Relaxed structures: P-4m2 CdZnTe2(100) [zincblende (110)] on Cmc21 Sr2Nb2O7(010)

3 cells of CdZnTe2(100) on 4 of Sr2Nb2O7(010), with [011] along [100]; the film is strained by +4.9% and +1.7% in the plane and −2.0% along its normal. The learned potential PET-MAD placed the film on the substrate, for up to three pairs of terminations. DFT then relaxed up to 6 Å on each side of the interface, with the rest of the substrate held and the rest of the film rigid, and the same atoms of each slab alone.

The interface (15 Cd, 32 Nb, 112 O, 32 Sr, 30 Te and 15 Zn atoms), relaxed in r2SCAN+rVV10:
236
Lattice="7.9218 0 0 0 11.4264 0 0 0 60.48" pbc="T T F"
O 0.003 1.044 6.769
O 3.963 1.044 6.769
O 0.003 6.757 6.769
O 3.963 6.757 6.769
O 0.003 3.892 7.147
O 3.964 3.892 7.147
O 0.003 9.605 7.147
O 3.964 9.605 7.147
Sr 1.982 2.408 7.458
Sr 5.943 2.408 7.458
Sr 1.982 8.121 7.458
Sr 5.943 8.121 7.458
Nb 0.004 5.456 8.041
Nb 3.965 5.456 8.041
Nb 0.004 11.169 8.041
Nb 3.965 11.169 8.041
O 1.982 5.666 8.423
O 5.943 5.666 8.423
O 1.982 11.379 8.423
O 5.943 11.379 8.423
O 0.002 1.749 9.45
O 3.963 1.749 9.45
O 0.002 7.462 9.45
O 3.963 7.462 9.45
O 0.002 4.607 9.995
O 3.963 4.607 9.995
O 0.002 10.32 9.995
O 3.963 10.32 9.995
Nb 0.012 2.877 10.905
Nb 3.973 2.877 10.905
Nb 0.012 8.59 10.905
Nb 3.973 8.59 10.905
Sr 1.986 0.021 11.057
Sr 5.947 0.021 11.057
O 1.982 2.993 11.14
O 5.943 2.993 11.14
Sr 1.986 5.734 11.057
Sr 5.947 5.734 11.057
O 1.982 8.706 11.14
O 5.943 8.706 11.14
O 0 1.424 12.246
O 3.961 1.424 12.246
O 0 7.137 12.246
O 3.961 7.137 12.246
O 0 4.28 12.662
O 3.961 4.28 12.662
O 0 9.994 12.662
O 3.961 9.994 12.662
O 1.98 0.142 13.757
O 5.941 0.142 13.757
Sr 1.98 2.875 13.832
Sr 5.941 2.875 13.832
O 1.98 5.855 13.757
O 5.941 5.855 13.757
Sr 1.98 8.588 13.832
Sr 5.941 8.588 13.832
Nb 0 0.006 14.008
Nb 3.961 0.006 14.008
Nb 0 5.72 14.008
Nb 3.961 5.72 14.008
O 0 1.74 14.926
O 3.961 1.74 14.926
O 0 7.453 14.926
O 3.961 7.453 14.926
O 0 4.558 15.429
O 3.961 4.558 15.429
O 0 10.271 15.429
O 3.961 10.271 15.429
O 1.98 2.883 16.482
O 5.941 2.883 16.482
O 1.98 8.596 16.482
O 5.941 8.596 16.482
Nb 0 2.689 16.784
Nb 3.961 2.689 16.784
Nb 0 8.402 16.784
Nb 3.961 8.402 16.784
O 0 1.18 17.795
O 3.961 1.18 17.795
O 0 6.893 17.795
O 3.961 6.893 17.795
Sr 1.98 5.352 17.952
Sr 5.941 5.352 17.952
Sr 1.98 11.065 17.952
Sr 5.941 11.065 17.952
O 0 3.9 18.197
O 3.961 3.9 18.197
O 0 9.613 18.197
O 3.961 9.613 18.197
O 1.98 1.043 20.038
O 5.941 1.043 20.038
O 1.98 6.756 20.038
O 5.941 6.756 20.038
Sr 0 2.495 20.283
Sr 3.961 2.495 20.283
Sr 0 8.209 20.283
Sr 3.961 8.209 20.283
O 1.98 4.036 20.439
O 5.941 4.036 20.439
O 1.98 9.749 20.439
O 5.941 9.749 20.439
Nb 1.98 5.546 21.451
Nb 5.941 5.546 21.451
Nb 1.98 11.259 21.451
Nb 5.941 11.259 21.451
O 0 0.026 21.753
O 3.961 0.026 21.753
O 0 5.739 21.753
O 3.961 5.739 21.753
O 1.98 1.701 22.806
O 5.941 1.701 22.806
O 1.98 7.414 22.806
O 5.941 7.414 22.806
O 1.98 4.597 23.309
O 5.941 4.597 23.309
O 1.98 10.31 23.309
O 5.941 10.31 23.309
Nb 1.98 2.863 24.227
Nb 5.941 2.863 24.227
Nb 1.98 8.576 24.227
Nb 5.941 8.576 24.227
Sr 0 0.018 24.403
Sr 3.961 0.018 24.403
Sr 0 5.731 24.403
Sr 3.961 5.731 24.403
O 0 2.998 24.478
O 3.961 2.998 24.478
O 0 8.712 24.478
O 3.961 8.712 24.478
O 1.98 1.424 25.573
O 5.941 1.424 25.573
O 1.98 7.137 25.573
O 5.941 7.137 25.573
O 1.98 4.28 25.989
O 5.941 4.28 25.989
O 1.98 9.994 25.989
O 5.941 9.994 25.989
O 3.96 0.231 27.028
O 7.918 0.054 27.147
O 0.004 5.791 27.115
O 3.956 5.906 27.071
Sr 3.967 2.884 27.175
Sr 7.908 2.893 27.157
Sr 0.005 8.605 27.153
Sr 3.957 8.606 27.211
Nb 1.994 0.025 27.321
Nb 5.924 0.016 27.322
Nb 1.986 5.736 27.333
Nb 5.934 5.742 27.322
O 5.973 1.737 28.246
O 1.931 1.761 28.226
O 1.935 7.453 28.243
O 5.992 7.457 28.245
O 5.822 4.578 28.74
O 2.212 10.283 28.729
O 5.705 10.274 28.734
O 2.092 4.602 28.804
O 3.938 2.694 29.779
O 0.005 2.975 29.836
O 3.963 8.344 29.837
O 0.003 8.744 29.807
Nb 1.988 2.644 30.143
Nb 5.944 2.625 30.163
Nb 1.962 8.36 30.177
Nb 5.961 8.383 30.166
Sr 3.963 11.066 30.64
Sr 3.96 5.441 30.733
O 1.907 1.047 30.932
Sr 7.894 5.237 31.012
O 5.995 1.085 31.111
O 1.858 6.794 31.078
O 6.057 6.826 31.077
O 5.774 3.945 31.383
Sr 0.012 10.962 31.375
O 2.085 9.64 31.46
O 5.859 9.66 31.471
O 2.088 3.835 31.619
Cd 1.891 3.441 33.907
Te 4.278 8.13 33.96
Te 1.77 0.63 34.122
Te 7.234 4.54 34.227
Cd 6.784 7.235 34.645
Cd 4.192 10.795 34.656
Te 3.376 4.587 36.07
Te 6.004 0.837 36.175
Zn 5.865 3.595 36.245
Zn 3.214 7.316 36.191
Te 0.735 8.514 36.234
Zn 0.586 11.247 36.307
Cd 1.922 3.582 38.306
Te 1.849 0.704 38.444
Te 7.12 4.473 38.417
Cd 7.163 7.353 38.382
Te 4.447 8.268 38.372
Cd 4.539 11.152 38.381
Te 5.984 0.821 40.548
Zn 5.842 3.557 40.548
Te 3.344 4.63 40.548
Zn 3.201 7.366 40.548
Te 0.703 8.439 40.548
Zn 0.561 11.175 40.548
Te 1.812 0.664 42.717
Cd 1.873 3.543 42.72
Te 7.093 4.473 42.717
Cd 7.154 7.352 42.72
Te 4.452 8.282 42.717
Cd 4.514 11.161 42.72
Te 5.984 0.821 44.889
Zn 5.842 3.557 44.889
Te 3.344 4.63 44.889
Zn 3.201 7.366 44.889
Te 0.703 8.439 44.889
Zn 0.561 11.175 44.889
Te 1.812 0.664 47.058
Cd 1.873 3.543 47.061
Te 7.093 4.473 47.058
Cd 7.154 7.352 47.061
Te 4.452 8.282 47.058
Cd 4.514 11.161 47.061
Te 5.984 0.821 49.23
Zn 5.842 3.557 49.23
Te 3.344 4.63 49.23
Zn 3.201 7.366 49.23
Te 0.703 8.439 49.23
Zn 0.561 11.175 49.23
Te 1.855 0.681 51.362
Te 7.136 4.49 51.362
Te 4.495 8.299 51.362
Cd 1.915 3.561 51.477
Cd 7.196 7.37 51.477
Cd 4.556 11.179 51.477
Zn 5.477 3.285 52.998
Zn 2.836 7.094 52.998
Zn 0.196 10.903 52.998
Te 5.912 0.763 53.739
Te 3.272 4.572 53.739
Te 0.631 8.381 53.739

The strained slab of P-4m2 CdZnTe2(100) [zincblende (110)] alone (15 Cd, 30 Te and 15 Zn atoms), relaxed in r2SCAN+rVV10:
60
Lattice="7.9218 0 0 0 11.4264 0 0 0 33.6" pbc="T T F"
Te 1.682 0.558 6.912
Te 6.962 4.365 6.908
Te 4.322 8.173 6.91
Cd 1.486 3.243 7.602
Cd 6.767 7.05 7.602
Cd 4.127 10.859 7.602
Zn 5.827 3.556 9.124
Zn 3.186 7.364 9.124
Zn 0.545 11.173 9.124
Te 5.967 0.817 9.166
Te 3.329 4.626 9.167
Te 0.687 8.434 9.166
Te 1.795 0.654 11.326
Te 7.078 4.462 11.326
Te 4.436 8.27 11.326
Cd 1.862 3.531 11.365
Cd 7.143 7.34 11.364
Cd 4.504 11.147 11.365
Te 5.977 0.832 13.502
Zn 5.834 3.568 13.501
Te 3.336 4.641 13.502
Zn 3.194 7.377 13.501
Te 0.696 8.45 13.502
Zn 0.553 11.186 13.501
Te 1.804 0.676 15.67
Cd 1.866 3.554 15.673
Te 7.086 4.484 15.67
Cd 7.147 7.363 15.673
Te 4.445 8.293 15.67
Cd 4.506 11.172 15.673
Te 5.977 0.832 17.842
Zn 5.834 3.568 17.842
Te 3.336 4.641 17.842
Zn 3.194 7.377 17.842
Te 0.696 8.45 17.842
Zn 0.553 11.186 17.842
Te 1.804 0.676 20.011
Cd 1.866 3.554 20.014
Te 7.086 4.484 20.011
Cd 7.147 7.363 20.014
Te 4.445 8.293 20.011
Cd 4.506 11.172 20.014
Te 5.977 0.832 22.183
Zn 5.834 3.568 22.183
Te 3.336 4.641 22.183
Zn 3.194 7.377 22.183
Te 0.696 8.45 22.183
Zn 0.553 11.186 22.183
Te 1.847 0.693 24.315
Te 7.128 4.502 24.315
Te 4.488 8.311 24.315
Cd 1.908 3.572 24.43
Cd 7.189 7.381 24.43
Cd 4.548 11.19 24.43
Zn 5.469 3.297 25.951
Zn 2.829 7.106 25.951
Zn 0.188 10.915 25.951
Te 5.905 0.775 26.692
Te 3.264 4.583 26.692
Te 0.624 8.392 26.692

The interface (15 Cd, 32 Nb, 112 O, 32 Sr, 30 Te and 15 Zn atoms), relaxed in r2SCAN+rVV10:
236
Lattice="7.9218 0 0 0 11.4264 0 0 0 60.48" pbc="T T F"
O 0.003 1.044 6.846
O 3.963 1.044 6.846
O 0.003 6.757 6.846
O 3.963 6.757 6.846
O 0.003 3.892 7.224
O 3.964 3.892 7.224
O 0.003 9.605 7.224
O 3.964 9.605 7.224
Sr 1.982 2.408 7.535
Sr 5.943 2.408 7.535
Sr 1.982 8.121 7.535
Sr 5.943 8.121 7.535
Nb 0.004 5.456 8.118
Nb 3.965 5.456 8.118
Nb 0.004 11.169 8.118
Nb 3.965 11.169 8.118
O 1.982 5.666 8.5
O 5.943 5.666 8.5
O 1.982 11.379 8.5
O 5.943 11.379 8.5
O 0.002 1.749 9.527
O 3.963 1.749 9.527
O 0.002 7.462 9.527
O 3.963 7.462 9.527
O 0.002 4.607 10.072
O 3.963 4.607 10.072
O 0.002 10.32 10.072
O 3.963 10.32 10.072
Nb 0.012 2.877 10.982
Nb 3.973 2.877 10.982
Nb 0.012 8.59 10.982
Nb 3.973 8.59 10.982
Sr 1.986 0.021 11.134
Sr 5.947 0.021 11.134
Sr 1.986 5.734 11.134
Sr 5.947 5.734 11.134
O 1.982 2.993 11.217
O 5.943 2.993 11.217
O 1.982 8.706 11.217
O 5.943 8.706 11.217
O 0 1.424 12.323
O 3.961 1.424 12.323
O 0 7.137 12.323
O 3.961 7.137 12.323
O 0 4.28 12.739
O 3.961 4.28 12.739
O 0 9.994 12.739
O 3.961 9.994 12.739
O 1.98 0.142 13.834
O 5.941 0.142 13.834
O 1.98 5.855 13.834
O 5.941 5.855 13.834
Sr 1.98 2.875 13.909
Sr 5.941 2.875 13.909
Sr 1.98 8.588 13.909
Sr 5.941 8.588 13.909
Nb 0 0.006 14.085
Nb 3.961 0.006 14.085
Nb 0 5.72 14.085
Nb 3.961 5.72 14.085
O 0 1.74 15.003
O 3.961 1.74 15.003
O 0 7.453 15.003
O 3.961 7.453 15.003
O 0 4.558 15.506
O 3.961 4.558 15.506
O 0 10.271 15.506
O 3.961 10.271 15.506
O 1.98 2.883 16.558
O 5.941 2.883 16.558
O 1.98 8.596 16.558
O 5.941 8.596 16.558
Nb 0 2.689 16.86
Nb 3.961 2.689 16.86
Nb 0 8.402 16.86
Nb 3.961 8.402 16.86
O 0 1.18 17.872
O 3.961 1.18 17.872
O 0 6.893 17.872
O 3.961 6.893 17.872
Sr 1.98 5.352 18.029
Sr 5.941 5.352 18.029
Sr 1.98 11.065 18.029
Sr 5.941 11.065 18.029
O 0 3.9 18.274
O 3.961 3.9 18.274
O 0 9.613 18.274
O 3.961 9.613 18.274
O 1.98 1.043 20.115
O 5.941 1.043 20.115
O 1.98 6.756 20.115
O 5.941 6.756 20.115
Sr 0 2.495 20.36
Sr 3.961 2.495 20.36
Sr 0 8.209 20.36
Sr 3.961 8.209 20.36
O 1.98 4.036 20.516
O 5.941 4.036 20.516
O 1.98 9.749 20.516
O 5.941 9.749 20.516
Nb 1.98 5.546 21.528
Nb 5.941 5.546 21.528
Nb 1.98 11.259 21.528
Nb 5.941 11.259 21.528
O 0 0.026 21.83
O 3.961 0.026 21.83
O 0 5.739 21.83
O 3.961 5.739 21.83
O 1.98 1.701 22.883
O 5.941 1.701 22.883
O 1.98 7.414 22.883
O 5.941 7.414 22.883
O 1.98 4.597 23.385
O 5.941 4.597 23.385
O 1.98 10.31 23.385
O 5.941 10.31 23.385
Nb 1.98 2.863 24.303
Nb 5.941 2.863 24.303
Nb 1.98 8.576 24.303
Nb 5.941 8.576 24.303
Sr 0 0.018 24.48
Sr 3.961 0.018 24.48
Sr 0 5.731 24.48
Sr 3.961 5.731 24.48
O 0 2.998 24.554
O 3.961 2.998 24.554
O 0 8.712 24.554
O 3.961 8.712 24.554
O 1.98 1.424 25.649
O 5.941 1.424 25.649
O 1.98 7.137 25.649
O 5.941 7.137 25.649
O 1.98 4.28 26.065
O 5.941 4.28 26.065
O 1.98 9.994 26.065
O 5.941 9.994 26.065
O 0.008 0.141 27.137
O 3.958 5.918 27.106
O 3.958 0.116 27.208
Sr 0.011 2.876 27.219
O 7.917 5.799 27.227
Sr 3.963 8.586 27.217
Sr 3.958 2.894 27.279
Sr 7.903 8.604 27.254
Nb 1.971 0.017 27.414
Nb 5.948 0.024 27.397
Nb 1.994 5.737 27.401
Nb 5.925 5.727 27.399
O 1.969 1.738 28.313
O 5.968 1.749 28.304
O 1.956 7.486 28.303
O 5.934 7.457 28.323
O 2.164 4.579 28.819
O 5.748 4.565 28.817
O 6.019 10.297 28.826
O 1.92 10.326 28.905
O 0.014 2.952 29.832
O 3.928 8.617 29.825
O 3.964 2.702 29.93
O 0.009 8.561 29.96
Nb 5.976 2.648 30.222
Nb 5.935 8.333 30.237
Nb 2.012 8.363 30.215
Nb 1.964 2.622 30.252
Sr 3.978 5.239 30.823
O 2.033 6.746 30.947
Sr 7.886 10.962 30.932
Sr 3.96 11.112 30.951
O 1.886 1.05 31.146
O 6.021 1.086 31.123
O 5.904 6.787 31.173
Sr 0.026 5.312 31.282
O 2.011 3.899 31.541
O 5.964 3.928 31.524
O 5.808 9.639 31.474
O 2.033 9.485 31.794
Zn 1.722 9.176 33.769
Te 4.386 2.621 33.973
Te 1.831 6.458 34.048
Te 7.293 10.512 34.18
Zn 6.669 1.572 34.694
Zn 4.01 5.114 34.697
Te 3.011 10.136 36.038
Cd 3.047 1.548 36.195
Cd 5.707 9.309 36.17
Te 0.418 2.676 36.347
Cd 0.438 5.53 36.304
Te 5.658 6.412 36.254
Zn 1.784 9.333 38.314
Zn 7.008 1.658 38.429
Te 4.511 2.721 38.37
Zn 4.391 5.463 38.418
Te 1.924 6.595 38.44
Te 7.179 10.353 38.383
Cd 3.075 1.653 40.559
Te 0.373 2.583 40.557
Cd 0.434 5.462 40.559
Te 5.654 6.392 40.557
Cd 5.715 9.271 40.559
Te 3.014 10.201 40.557
Zn 7.044 1.667 42.728
Te 4.545 2.74 42.729
Zn 4.403 5.476 42.728
Te 1.905 6.549 42.729
Zn 1.762 9.285 42.728
Te 7.186 10.357 42.729
Cd 3.075 1.653 44.9
Te 0.373 2.583 44.898
Cd 0.434 5.462 44.9
Te 5.654 6.392 44.898
Cd 5.715 9.271 44.9
Te 3.014 10.201 44.898
Zn 7.044 1.667 47.069
Te 4.545 2.74 47.07
Zn 4.403 5.476 47.069
Te 1.905 6.549 47.07
Zn 1.762 9.285 47.069
Te 7.186 10.357 47.07
Cd 3.075 1.653 49.241
Te 0.373 2.583 49.239
Cd 0.434 5.462 49.241
Te 5.654 6.392 49.239
Cd 5.715 9.271 49.241
Te 3.014 10.201 49.239
Zn 7.044 1.679 51.445
Te 4.544 2.748 51.426
Zn 4.404 5.487 51.445
Te 1.904 6.557 51.426
Zn 1.763 9.296 51.445
Te 7.185 10.366 51.426
Cd 2.693 1.365 52.986
Cd 0.053 5.174 52.986
Cd 5.334 8.983 52.986
Te 0.243 2.487 53.671
Te 5.524 6.295 53.671
Te 2.883 10.104 53.671

The strained slab of P-4m2 CdZnTe2(100) [zincblende (110)] alone (15 Cd, 30 Te and 15 Zn atoms), relaxed in r2SCAN+rVV10:
60
Lattice="7.9218 0 0 0 11.4264 0 0 0 33.6" pbc="T T F"
Te 4.456 2.68 6.906
Te 1.815 6.488 6.906
Te 7.097 10.298 6.905
Zn 6.657 1.391 7.651
Zn 4.018 5.199 7.651
Zn 1.377 9.008 7.651
Cd 3.075 1.657 9.148
Cd 0.435 5.467 9.149
Cd 5.716 9.274 9.146
Te 0.379 2.593 9.3
Te 5.66 6.399 9.299
Te 3.019 10.21 9.299
Zn 7.016 1.659 11.447
Te 4.516 2.732 11.391
Zn 4.374 5.467 11.45
Te 1.875 6.541 11.392
Zn 1.732 9.276 11.449
Te 7.155 10.35 11.39
Cd 3.07 1.658 13.583
Te 0.368 2.588 13.581
Cd 0.429 5.467 13.583
Te 5.649 6.397 13.581
Cd 5.71 9.276 13.583
Te 3.008 10.206 13.581
Zn 7.038 1.672 15.752
Te 4.54 2.745 15.753
Zn 4.398 5.481 15.752
Te 1.899 6.554 15.753
Zn 1.757 9.29 15.752
Te 7.181 10.363 15.753
Cd 3.07 1.658 17.924
Te 0.368 2.588 17.922
Cd 0.429 5.467 17.924
Te 5.649 6.397 17.922
Cd 5.71 9.276 17.924
Te 3.008 10.206 17.922
Zn 7.038 1.672 20.093
Te 4.54 2.745 20.094
Zn 4.398 5.481 20.093
Te 1.899 6.554 20.094
Zn 1.757 9.29 20.093
Te 7.181 10.363 20.094
Cd 3.07 1.658 22.265
Te 0.368 2.588 22.262
Cd 0.429 5.467 22.265
Te 5.649 6.397 22.262
Cd 5.71 9.276 22.265
Te 3.008 10.206 22.262
Zn 7.039 1.684 24.469
Te 4.539 2.753 24.45
Zn 4.398 5.493 24.469
Te 1.898 6.562 24.45
Zn 1.758 9.302 24.469
Te 7.18 10.371 24.45
Cd 2.688 1.371 26.009
Cd 0.047 5.179 26.009
Cd 5.329 8.988 26.009
Te 0.237 2.492 26.695
Te 5.519 6.301 26.695
Te 2.878 10.11 26.695
